Relaxed structures: amorphous Al82Sr13Zr5 oxide

A learned potential made each cell by melting and quenching, and DFT then relaxed it at 0 K.

A cell of the glass, with its volume free (Al34O60Sr5Zr2), relaxed in r2SCAN+rVV10:
101
Lattice="10.7506 0 0 0 10.7506 0 0 0 10.7506" pbc="T T T"
O 1.413 4.446 0.034
Al 8.317 9.224 0.049
O 1.54 7.281 0.077
Sr 4.32 3.205 0.199
Al 10.417 0.642 0.785
O 5.913 7.56 0.851
O 10.439 5.755 1.327
Al 6.471 5.965 1.285
O 2.746 10.129 1.408
O 9.139 1.447 1.67
O 5.239 4.854 1.716
Al 1.453 4.649 1.846
O 8.469 9.139 1.794
Sr 0.383 7.961 2.167
O 0.18 10.521 2.266
O 2.53 5.978 2.415
O 2.879 3.457 2.53
O 7.714 6.485 2.469
Al 9.215 5.549 2.616
Sr 3.986 8.125 2.625
Al 9.636 2.774 2.697
O 8.464 4.005 2.694
O 0.474 3.52 2.848
Al 3.893 4.885 2.81
Al 1.85 10.557 2.824
Al 7.647 8.143 3.003
Zr 8.914 0.046 3.427
O 7.02 0.454 3.661
O 6.1 8.457 3.723
O 1.867 9.026 3.745
O 10.118 6.368 3.844
O 2.167 1.104 3.997
Al 1.776 2.915 4.036
O 9.628 1.816 4.139
O 4.802 5.13 4.255
O 8.723 8.799 4.284
Sr 6.722 3.605 4.382
Al 5.982 10.055 4.496
O 4.316 10.356 4.617
O 2.395 4.231 5.159
O 3.416 7.205 5.238
Al 2.033 8.231 5.297
Al 2.979 0.296 5.411
Al 3.636 5.476 5.532
O 0.799 2.539 5.631
O 8.148 5.323 5.57
Al 9.813 6.322 5.552
O 9.176 0.066 5.666
Al 10.083 1.619 5.917
O 0.718 7.281 6.027
O 6.794 9.738 6.048
Al 8.549 9.183 6.076
O 5.936 2.156 6.19
Sr 6.18 7.079 6.178
O 2.145 9.723 6.313
O 8.693 2.606 6.525
Al 1.258 3.934 6.637
O 10.469 4.921 6.616
O 8.982 7.507 6.694
O 3.123 1.413 6.791
Al 8.757 4.327 6.889
O 4.784 5.339 6.863
Zr 7.355 0.894 7.023
Al 4.701 2.007 7.433
O 2.264 5.222 7.445
O 0.104 0.862 7.527
Al 1.184 6.574 7.576
O 8.58 9.573 7.865
Al 1.743 1.382 7.996
Al 1.795 9.384 8.024
O 5.679 0.758 8.245
O 2.387 7.746 8.23
O 1.271 3.043 8.311
Al 3.868 4.927 8.261
O 7.911 4.821 8.368
Al 9.584 8.023 8.356
O 4.162 3.229 8.534
O 0.146 9.185 8.452
Al 9.726 10.718 8.623
O 8.3 1.152 8.742
O 6.24 7.367 8.745
O 10.658 6.485 8.809
O 2.394 10.748 9.009
Al 7.502 6.313 9.316
O 3.86 5.817 9.742
Al 6.277 0.876 9.926
Al 0.522 3.139 9.937
Al 7.945 3.708 9.934
Al 2.988 7.306 9.862
O 8.625 7.679 9.872
O 9.663 3.689 10.069
Al 5.716 8.406 10.076
O 3.984 8.783 10.136
O 6.71 2.55 10.334
O 6.756 9.874 10.292
O 9.657 10.295 10.399
Al 0.405 5.969 10.461
Al 3.369 10.45 10.555
O 4.653 0.831 10.691
O 0.816 1.602 10.68
O 7.353 5.258 10.713

A cell of the glass, with its volume free (Al34O61Sr6Zr2), relaxed in r2SCAN+rVV10:
103
Lattice="10.7363 0 0 0 10.7363 0 0 0 10.7363" pbc="T T T"
Al 3.061 2.057 0.069
Sr 4.204 6.092 0.053
O 4.951 1.805 0.534
Al 7.178 8.798 0.584
O 8.965 9.016 0.562
Al 7.047 4.621 0.739
O 0.854 10.2 0.675
O 3.15 3.768 0.853
Al 5.756 0.385 1.059
Sr 9.783 6.688 1.055
Al 2.761 10.24 1.05
O 4.579 9.852 1.203
O 9.586 0.946 1.3
Al 0.767 1.251 1.545
Zr 1.49 4.58 1.533
O 2.617 1.177 1.614
O 2.2 6.492 1.625
O 7.618 3.401 1.846
O 6.086 5.67 1.841
Al 10.128 9.898 2.039
Al 8.299 1.819 2.155
O 0.449 2.891 2.19
O 6.578 8.652 2.272
O 6.898 0.693 2.395
Sr 5.004 3.422 2.531
O 0.062 8.269 2.537
O 2.767 9.101 2.461
Al 1.692 7.778 2.695
Al 4.536 8.949 2.758
O 0.522 0.255 3.088
O 8.565 6.393 3.136
O 0.205 5.064 3.213
O 8.89 9.764 3.436
Zr 6.657 6.713 3.496
O 4.59 7.326 3.527
Al 7.055 9.995 3.614
O 9.043 2.162 3.772
Al 10.486 3.301 3.796
O 5.143 10.117 3.942
O 3.81 2.167 4.039
O 3.146 4.703 4.12
Al 9.765 5.829 4.242
O 2.045 7.299 4.392
Al 3.524 6.346 4.54
Al 0.998 0.295 4.731
Al 4.165 0.633 4.747
O 1.032 2.493 4.869
Al 2.721 3.19 4.898
O 7.306 8.424 4.869
Al 9.327 8.797 4.898
O 6.385 5.434 4.983
O 7.362 0.213 5.218
O 9.606 4.333 5.158
Al 8.598 1.428 5.287
O 10.113 7.192 5.271
O 2.618 0.111 5.387
O 0.367 9.491 5.474
Al 0.992 7.863 5.65
O 10.17 1.017 6.036
O 5.037 1.195 6.132
O 4.156 6.382 6.225
Al 7.244 9.519 6.305
O 7.802 2.609 6.414
Al 5.725 5.532 6.575
O 8.967 9.357 6.612
O 2.505 3.152 6.705
Al 0.848 2.262 6.81
Al 9.013 3.904 6.755
Al 6.088 2.294 6.883
O 1.643 7.329 7.136
O 5.248 3.891 7.159
Al 10.314 10.409 7.343
O 10.476 3.361 7.602
O 6.161 9.397 7.628
Al 3.205 6.826 7.668
O 8.564 5.138 7.817
Sr 3.829 10.679 7.819
O 1.063 0.823 7.866
O 6.388 6.514 7.892
Al 3.585 3.767 7.964
O 6.107 1.467 8.443
Sr 0.232 5.808 8.401
O 3.033 5.321 8.552
Al 5.772 8.024 8.609
O 4.041 7.931 8.72
O 0.304 9.499 8.839
O 8.903 10.706 8.784
Al 7.865 6.242 9.008
O 9.168 7.469 9.099
O 3.844 2.575 9.193
Al 7.437 0.701 9.372
Al 9.484 9.121 9.558
Al 1.173 0.194 9.654
Al 5.689 2.625 9.854
O 2.919 0.02 10.021
Sr 9.731 3.043 10.14
O 6.584 7.628 10.142
O 7.494 2.193 10.26
O 5.763 4.306 10.302
O 1.127 1.874 10.444
O 8.264 5.34 10.496
O 6.718 10.322 10.537
O 0.419 4.979 10.692

A cell of the glass, with its volume free (Al34O60Sr5Zr2), relaxed in r2SCAN+rVV10:
101
Lattice="10.7709 0 0 0 10.7709 0 0 0 10.7709" pbc="T T T"
Al 4.909 0.087 0.033
Al 7.929 4.548 0.018
O 9.698 8.194 0.111
O 6.642 0.599 0.175
Al 0.679 8.035 0.192
O 9.017 5.839 0.464
Al 1.792 1.253 0.608
O 2.439 8.236 0.823
O 7.065 7.837 0.889
O 4.564 3.127 1.013
Al 7.916 0.781 1.429
O 1.787 2.802 1.463
O 0.555 6.7 1.521
O 4.587 10.018 1.518
O 7.158 4.012 1.597
Sr 5.271 6.544 1.676
O 1.825 0.134 1.889
O 2.818 5.489 2.035
Al 9.719 6.229 2.036
O 8.573 10.113 2.131
O 9.038 1.921 2.174
Al 5.877 2.903 2.177
Al 7.886 8.542 2.246
Al 2.944 9.577 2.308
O 6.372 1.237 2.541
Al 2.033 7.077 2.47
Zr 3.004 3.706 2.641
Al 8.538 3.467 2.772
O 9.66 4.75 2.957
O 8.89 7.366 3.038
O 3.693 7.731 3.029
O 1.467 8.745 3.117
Al 5.559 10.428 3.07
O 6.464 8.811 3.271
Sr 10.553 0.108 3.419
O 4.902 3.561 3.522
O 3.95 10.34 3.821
O 7.415 3.173 4.138
O 1.37 6.528 4.387
O 2.08 3.633 4.528
Al 3.981 7.544 4.72
O 6.453 10.767 4.741
Al 1.266 8.284 4.791
Al 7.342 1.524 4.88
Al 6.828 9.067 5.018
O 4.367 5.901 5.22
Sr 9.004 6.088 5.175
O 0.009 9.296 5.312
Zr 5.608 3.993 5.417
Al 1.361 5.067 5.392
O 8.903 1.01 5.466
Al 3.531 10.314 5.504
O 5.418 8.155 5.569
O 2.829 8.632 5.588
O 2.315 0.752 5.686
Al 2.418 2.452 5.864
O 10.577 4.416 5.89
O 6.835 5.498 5.911
O 8.187 8.489 5.881
O 6.282 2.21 6.185
O 3.894 3.267 6.408
Al 5.555 6.571 6.502
Al 9.745 8.792 6.606
O 2.067 5.524 7.029
O 4.621 10.563 6.952
O 10.479 7.297 7.141
Al 8.917 0.761 7.179
O 1.518 2.778 7.299
Al 10.701 3.516 7.406
Al 5.718 1.209 7.535
Al 3.292 4.357 7.739
O 4.888 5.25 7.734
O 9.872 10.128 7.785
O 7.31 0.467 7.918
O 9.688 2.137 7.97
O 5.694 7.596 7.974
Al 0.721 6.239 8.07
Al 4.771 9.114 8.071
Sr 1.703 0.179 8.288
O 10.669 4.788 8.597
O 3.173 8.81 8.639
O 5.185 2.116 8.894
Al 5.499 6.219 9.086
O 8.058 8.795 9.259
O 3.045 3.927 9.421
O 5.49 9.942 9.415
Al 7.256 10.393 9.521
O 1.387 6.864 9.626
Al 9.743 9.543 9.63
Al 9.723 1.879 9.769
O 7.021 5.771 9.824
Al 2.966 7.691 9.947
O 0.711 9.54 9.943
O 0.641 1.686 10.13
Al 4.084 2.709 10.086
O 8.95 0.32 10.164
O 4.326 6.663 10.255
O 8.867 3.209 10.377
Al 8.166 7.341 10.415
O 3.379 1.058 10.475
Sr 0.832 4.507 10.758

A cell of the glass, with its volume free (Al34O60Sr5Zr2), relaxed in r2SCAN+rVV10:
101
Lattice="10.5325 0 0 0 10.5325 0 0 0 10.5325" pbc="T T T"
O 6.884 7.75 0.025
Al 7.404 9.581 0.018
O 2.768 0.97 0.051
O 1.019 3.222 0.066
O 1.486 9.268 0.143
Al 8.518 7.165 0.227
O 9.11 8.823 0.352
Al 5.34 5.05 0.594
Sr 0.625 5.464 0.707
O 8.316 5.542 0.887
Al 3.767 2.2 1.03
O 2.589 6.928 1.216
O 10.457 0.876 1.279
O 4.549 3.725 1.548
O 7.297 2.098 1.635
Al 0.705 2.414 1.6
Al 1.774 8.387 1.66
O 6.892 9.931 1.705
O 4.509 0.899 2.064
O 5.717 5.787 2.216
Sr 5.123 8.146 2.242
O 0.248 7.873 2.317
Al 6.26 0.893 2.412
O 2.359 2.238 2.379
O 10.425 3.692 2.491
Sr 7.856 4.204 2.785
O 2.758 9.266 2.906
Sr 9.393 10.103 3.043
Al 2.897 0.612 3.116
Al 4.813 4.559 3.074
O 3.19 4.705 3.691
O 8.66 6.611 3.71
Al 10.317 7.081 3.788
O 1.264 0.285 4.035
O 5.772 3.508 4.049
O 6.454 0.754 4.208
Al 0.132 4.102 4.181
O 0.864 5.776 4.24
Al 2.825 3.038 4.312
O 3.638 1.432 4.534
O 6.527 8.322 4.573
Al 1.804 9.225 4.576
O 3.682 7.3 4.707
O 9.075 3.979 4.844
Al 2.59 5.936 4.827
O 0.209 8.409 4.883
O 1.229 3.059 4.953
Al 7.57 6.96 4.995
Al 6.671 9.958 5.404
Zr 5.42 2.22 5.568
O 8.591 9.88 5.564
O 6.139 6.103 5.66
Al 5.133 7.678 5.71
O 3.706 3.487 5.833
O 4.993 9.527 6.028
O 2.327 9.369 6.206
Sr 1.639 1.189 6.448
Al 8.69 3.489 6.429
O 8.512 7.278 6.428
Al 9.801 8.558 6.472
O 6.936 3.525 6.581
O 2.442 5.763 6.593
O 6.872 0.578 6.898
Al 8.64 0.39 7.059
O 9.409 1.986 7.075
Al 6.213 5.089 7.111
Al 3.102 4.261 7.303
O 0.159 7.23 7.347
Al 3.682 9.054 7.284
O 4.844 1.98 7.515
O 9.751 4.453 7.513
O 4.945 7.645 7.58
Al 9.236 6.197 7.731
O 9.753 9.777 7.833
O 4.76 4.555 7.942
Al 1.724 6.791 7.876
O 1.79 3.233 7.978
O 7.482 5.616 8.207
Al 5.616 0.485 8.288
O 3.861 10.403 8.41
Al 10.317 2.966 8.508
O 2.626 8.163 8.556
O 0.628 1.338 8.936
Al 5.198 3.09 8.948
O 6.337 9.557 9.07
O 2.045 5.833 9.295
Al 5.546 7.911 9.344
Al 2.125 2.346 9.53
O 9.434 6.318 9.492
O 6.094 1.654 9.585
O 8.85 3.207 9.665
Al 8.057 4.835 9.758
O 3.726 3.059 9.906
Al 3.052 9.872 9.907
O 8.371 0.527 9.992
O 4.781 6.297 10.042
O 6.427 4.068 10.108
Al 3.159 7.017 10.067
Zr 10.312 10.364 10.054
Al 7.598 2.084 10.422
O 4.192 8.646 10.467

A cell of the glass, with its volume free (Al34O61Sr6Zr2), relaxed in r2SCAN+rVV10:
103
Lattice="10.6384 0 0 0 10.6384 0 0 0 10.6384" pbc="T T T"
Al 0.819 10.113 0.125
O 5.517 10.529 0.102
Al 7.302 0.704 0.318
O 0.267 3.452 0.297
Sr 6.232 8.211 0.475
O 7.861 6.558 0.551
O 1.57 6.663 0.618
O 3.092 3.808 0.677
O 5.72 3.294 0.768
O 8.113 9.811 0.78
Al 3.92 10.343 0.805
Al 3.266 7.126 0.903
O 0.471 0.922 1.049
O 0.052 8.825 0.99
Al 4.236 2.785 1.514
O 8.275 4.185 1.494
Al 9.951 3.873 1.657
O 3.587 8.772 1.653
O 3.83 1.081 1.847
Al 0.316 7.251 1.886
Al 6.982 3.136 1.962
O 4.129 6.096 2.009
O 7.036 1.356 2.091
Al 9.186 9.408 2.122
O 10.378 5.508 2.224
Zr 8.194 5.98 2.551
Al 0.273 1.335 2.702
O 9.371 7.736 2.715
Sr 2.197 4.794 2.939
O 10.049 2.824 3.024
O 6.578 7.219 3.084
O 1.533 7.461 3.152
O 9.994 10.584 3.222
O 4.218 2.993 3.338
Al 2.801 8.647 3.288
O 1.806 1.878 3.372
Al 5.004 6.565 3.423
O 6.77 4.013 3.507
Al 6.877 0.429 3.585
Al 3.528 1.118 3.662
O 7.739 9.517 3.711
O 2.594 10.199 3.998
O 5.194 0.15 4.149
O 4.061 7.824 4.171
Al 5.3 3.859 4.471
O 8.363 6.17 4.595
Al 7.564 7.869 4.659
O 4.735 5.496 4.805
O 7.728 1.272 4.892
Al 1.513 2.312 5.042
O 1.594 4.008 5.072
Sr 9.057 3.621 5.291
Sr 0.031 7.066 5.319
Zr 9.404 10.283 5.286
O 3.048 1.488 5.564
O 0.583 9.424 5.568
Al 5.139 9.718 5.63
O 0.122 1.609 5.798
Al 3.799 7.166 5.845
O 6.139 8.17 5.814
Al 2.159 10.157 5.849
O 5.399 2.799 5.887
O 8.736 8.473 5.901
O 2.258 6.425 6.08
O 3.556 9.09 6.185
Al 6.765 1.667 6.329
Al 1.831 4.823 6.623
O 5.888 0.201 6.785
Al 3.942 2.409 6.868
O 0.007 4.875 6.891
O 9.182 0.213 7.187
O 7.713 2.783 7.224
O 3.193 3.918 7.342
O 1.752 0.288 7.443
O 4.515 7.051 7.508
Al 0.087 0.989 7.607
Al 6.214 7.643 7.589
O 4.285 1.562 8.376
O 10.137 2.506 8.484
Al 10.239 4.405 8.524
O 6.998 6.355 8.477
Al 3.49 8.088 8.629
O 6.555 8.995 8.641
O 4.028 9.751 8.646
O 1.771 7.848 8.701
Sr 9.001 9.023 8.66
Al 5.623 10.636 8.662
Al 2.823 0.563 8.848
Al 8.215 2.444 8.888
O 1.353 4.871 9.093
O 6.987 1.098 9.176
O 8.579 4.243 9.238
Sr 4.918 4.809 9.175
O 9.912 6.45 9.235
O 10.58 0.103 9.364
O 1.803 1.963 9.482
Al 1.005 6.579 9.55
Al 8.253 5.907 9.624
O 4.136 7.149 10.046
Al 10.501 1.775 10.218
Al 1.857 3.532 10.165
O 2.506 10.288 10.43
O 8.724 1.874 10.603

A cell of the glass, with its volume free (Al34O60Sr5Zr2), relaxed in r2SCAN+rVV10:
101
Lattice="10.4697 0 0 0 10.4697 0 0 0 10.4697" pbc="T T T"
O 0.594 5.348 0.003
Al 9.393 6.228 0.041
O 9.709 2.458 0.448
Al 4.117 0.142 0.541
Al 5.763 2.326 0.54
Al 8.211 8.69 0.456
O 1.692 2.955 0.738
Sr 2.289 7.521 0.705
Al 6.164 6.491 0.82
O 8.943 4.829 1.043
O 8.921 10.226 0.97
Al 0.145 3.892 1.163
O 9.476 7.617 1.165
O 5.685 0.303 1.307
Al 8.422 1.498 1.331
O 6.751 8.13 1.323
O 4.598 3.049 1.822
O 3.329 0.71 2.023
O 7.221 2.689 1.986
O 1.161 9.585 2.05
Al 2.788 2.55 2.053
O 6.186 5.34 2.189
Al 6.096 9.404 2.325
Al 9.999 10.05 2.345
Zr 7.953 4.43 2.83
O 0.93 6.594 2.801
O 9.553 1.212 2.902
O 10.214 3.838 2.942
Al 4.574 4.559 2.873
Al 9.849 7.347 2.936
O 2.716 4.068 3.012
Al 2.153 0.041 3.116
O 3.775 6.228 3.122
O 7.308 10.254 3.187
O 4.832 8.732 3.284
O 1.727 1.744 3.418
Al 2.132 5.623 3.581
Sr 5.595 1.518 3.697
O 9.574 8.951 3.678
Al 0.113 2.343 3.818
O 8.558 6.427 3.765
Al 4.602 7.308 4.227
O 5.048 3.947 4.483
O 7.979 3.649 4.646
Al 8.264 10.149 4.633
O 2.06 9.849 4.767
O 5.943 6.419 5.036
Al 7.56 7.152 5.1
O 1.88 5.467 5.276
O 7.221 0.962 5.505
O 0.371 2.64 5.522
O 9.646 0.275 5.571
O 3.52 7.647 5.59
O 7.389 8.875 5.588
O 4.776 10.442 5.566
Sr 2.809 3.025 5.692
Sr 10.019 4.949 5.844
Al 3.429 9.41 5.843
Al 0.569 9.703 5.799
Al 7.559 2.612 5.999
Al 5.504 4.844 6.056
O 0.414 8.12 6.442
O 8.251 6.481 6.537
Al 6.226 10.099 6.51
Al 2.776 6.282 6.647
O 6.139 3.272 6.787
O 3.933 4.936 6.843
Al 10.13 1.585 6.856
O 1.055 0.402 7.087
O 8.86 2.874 7.104
O 3.185 9.516 7.579
O 3.663 2.162 7.738
O 1.243 5.88 7.732
O 5.793 8.638 7.686
O 6.442 0.793 7.949
O 6.07 5.71 7.886
Al 0.398 7.452 8.037
Al 5.354 2.292 8.137
Zr 7.353 7.239 8.152
O 3.504 6.922 8.254
Al 1.767 10.043 8.478
O 9.508 0.951 8.611
O 0.882 3.09 8.609
Al 4.237 8.478 8.556
Al 4.465 5.419 8.819
O 9.449 6.761 8.809
Al 7.839 0.426 9.028
Al 1.447 4.717 9.043
Sr 8.004 3.857 9.152
O 1.093 8.577 9.171
Al 2.855 2.447 9.314
O 3.109 4.3 9.341
O 7.888 9.121 9.261
O 5.765 3.441 9.503
O 1.795 0.885 9.643
Al 0.256 1.77 9.663
O 4.278 1.619 10.117
O 7.521 6.408 10.126
O 3.879 9.134 10.163
O 7.356 1.548 10.294
O 4.728 6.306 10.392
